Relaxed structures: In0.9375Al0.0625As0.875Sb0.125/In0.6875Al0.0625Ga0.25As0.75Sb0.25 on In0.8125Ga0.1875As(001)

Each layer is strained to the substrate's lattice, and an alloy is one quasirandom cell.

Bulk In0.9375Al0.0625As0.875Sb0.125, strained in its (001) plane (1 Al, 14 As, 15 In and 2 Sb atoms), relaxed in r2SCAN+rVV10:
32
Lattice="8.4924 0 0 0 8.4924 0 0 0 12.4613" pbc="T T T"
In 4.26 0 0.797
In 4.246 4.243 0.782
In 8.481 0.081 0.885
In 0.002 4.16 0.867
As 2.147 0.013 2.365
As 6.345 0.013 2.365
As 2.156 4.232 2.392
As 6.337 4.232 2.39
In 2.16 2.106 3.944
In 6.331 2.094 3.924
In 2.146 6.385 3.925
In 6.345 6.397 3.904
As 8.478 2.103 5.424
As 8.478 6.391 5.424
As 4.259 2.001 5.521
As 4.26 6.488 5.52
In 4.322 4.234 6.901
In 8.401 4.248 6.921
In 0.001 0.001 7.01
Al 4.253 0.013 6.989
As 2.241 0.032 8.445
As 6.258 0.022 8.446
Sb 2.126 4.229 8.547
As 6.35 4.222 8.538
In 6.271 6.392 10.004
In 6.35 2.096 10.096
In 2.234 6.492 10.094
In 2.136 2.015 10.186
As 4.266 2.107 11.706
As 8.469 2.097 11.687
As 4.277 6.382 11.705
Sb 8.475 6.39 11.678

Bulk In0.6875Al0.0625Ga0.25As0.75Sb0.25, strained in its (001) plane (1 Al, 12 As, 4 Ga, 11 In and 4 Sb atoms), relaxed in r2SCAN+rVV10:
32
Lattice="8.4924 0 0 0 8.4924 0 0 0 12.239" pbc="T T T"
Al 4.138 4.25 0.694
Ga 4.218 0.008 0.78
In 0.018 0.069 0.841
In 0.128 4.166 0.763
As 6.244 0.074 2.201
Sb 6.271 4.196 2.207
As 2.265 4.292 2.296
As 2.246 8.444 2.293
Ga 2.227 6.372 3.666
In 6.313 6.472 3.734
In 6.297 2.049 3.94
In 2.202 2.118 3.852
Sb 0.123 6.387 5.228
As 0.019 2.104 5.34
As 4.225 2.108 5.542
Sb 4.165 6.374 5.46
Ga 4.218 0.09 6.935
Ga 4.228 4.145 6.927
In 0.004 4.188 6.931
In 0.02 0.056 6.963
As 2.248 0.048 8.374
As 6.238 0.038 8.36
As 2.24 4.196 8.376
As 6.24 4.202 8.359
In 2.285 6.382 9.842
In 6.184 6.366 9.865
In 2.188 2.106 9.974
In 6.28 2.12 10.003
As 0.016 2.096 11.421
Sb 0.002 6.385 11.375
As 4.217 6.388 11.629
As 4.201 2.112 11.652

A superlattice of the two layers (3 Al, 39 As, 6 Ga, 39 In and 9 Sb atoms), relaxed in r2SCAN:
96
Lattice="8.4924 0 0 0 8.4924 0 0 0 37.0479" pbc="T T T"
In 0.066 0.051 0.821
In 4.189 0.041 0.89
In 0.025 4.188 0.852
In 4.235 4.193 0.89
As 6.391 8.49 2.309
As 6.377 4.239 2.408
As 2.107 0.021 2.459
As 2.129 4.226 2.457
In 6.37 2.07 3.911
In 6.357 6.415 3.911
In 2.133 2.116 4.018
In 2.142 6.377 3.981
As 4.286 1.996 5.518
As 8.462 2.101 5.487
As 8.469 6.392 5.465
As 4.276 6.488 5.541
In 4.327 4.226 6.919
Al 4.262 0.017 7.005
In 8.393 4.254 6.966
In 0.001 8.486 7.055
As 2.251 0.035 8.469
As 6.254 0.021 8.472
Sb 2.131 4.232 8.581
As 6.341 4.222 8.57
In 6.274 6.393 10.025
In 6.352 2.094 10.119
In 2.239 6.502 10.132
In 2.137 2.011 10.221
As 4.277 2.102 11.73
As 8.461 2.08 11.719
As 4.292 6.387 11.729
Sb 8.467 6.405 11.71
In 4.297 0 13.286
In 4.251 4.243 13.254
In 8.487 4.158 13.337
In 8.44 0.082 13.41
As 2.163 0.01 14.807
As 2.155 4.236 14.837
As 6.322 0.025 14.947
As 6.335 4.225 14.87
In 2.182 2.099 16.365
In 2.157 6.393 16.358
In 6.325 6.35 16.432
In 6.296 2.147 16.488
As 0.044 2.108 17.867
As 0.025 6.385 17.871
As 4.208 6.38 18.032
As 4.177 2.12 18.07
Al 4.123 4.256 19.348
In 0.029 0.003 19.433
In 0.136 4.245 19.368
Ga 4.213 8.491 19.421
As 6.259 0.06 20.811
Sb 6.279 4.208 20.821
As 2.249 4.309 20.934
As 2.236 8.431 20.922
Ga 2.228 6.376 22.311
In 6.305 6.474 22.362
In 6.313 2.046 22.54
In 2.185 2.116 22.466
Sb 0.116 6.385 23.858
As 0.017 2.101 23.971
As 4.229 2.107 24.138
Sb 4.165 6.377 24.092
Ga 4.23 4.139 25.539
In 0.019 0.052 25.591
Ga 4.22 0.099 25.551
In 0.003 4.186 25.558
As 2.254 0.05 26.996
As 6.232 0.039 26.983
As 2.247 4.195 26.996
As 6.233 4.201 26.981
In 2.294 6.382 28.466
In 6.174 6.366 28.485
In 2.199 2.107 28.595
In 6.271 2.12 28.621
As 0.013 2.095 30.019
Sb 8.491 6.384 29.984
As 4.203 2.111 30.287
As 4.219 6.386 30.266
In 0.122 4.157 31.598
Al 4.143 4.248 31.572
Ga 4.22 0.008 31.665
In 0.012 0.076 31.678
As 6.263 0.082 33.076
Sb 6.287 4.191 33.077
As 2.243 4.283 33.14
As 2.219 8.45 33.153
Ga 2.178 6.362 34.5
In 6.36 6.473 34.597
In 2.179 2.125 34.719
In 6.327 2.052 34.83
Sb 0.139 6.366 36.149
Sb 4.145 6.37 36.219
As 0.035 2.12 36.273
As 4.218 2.11 36.368
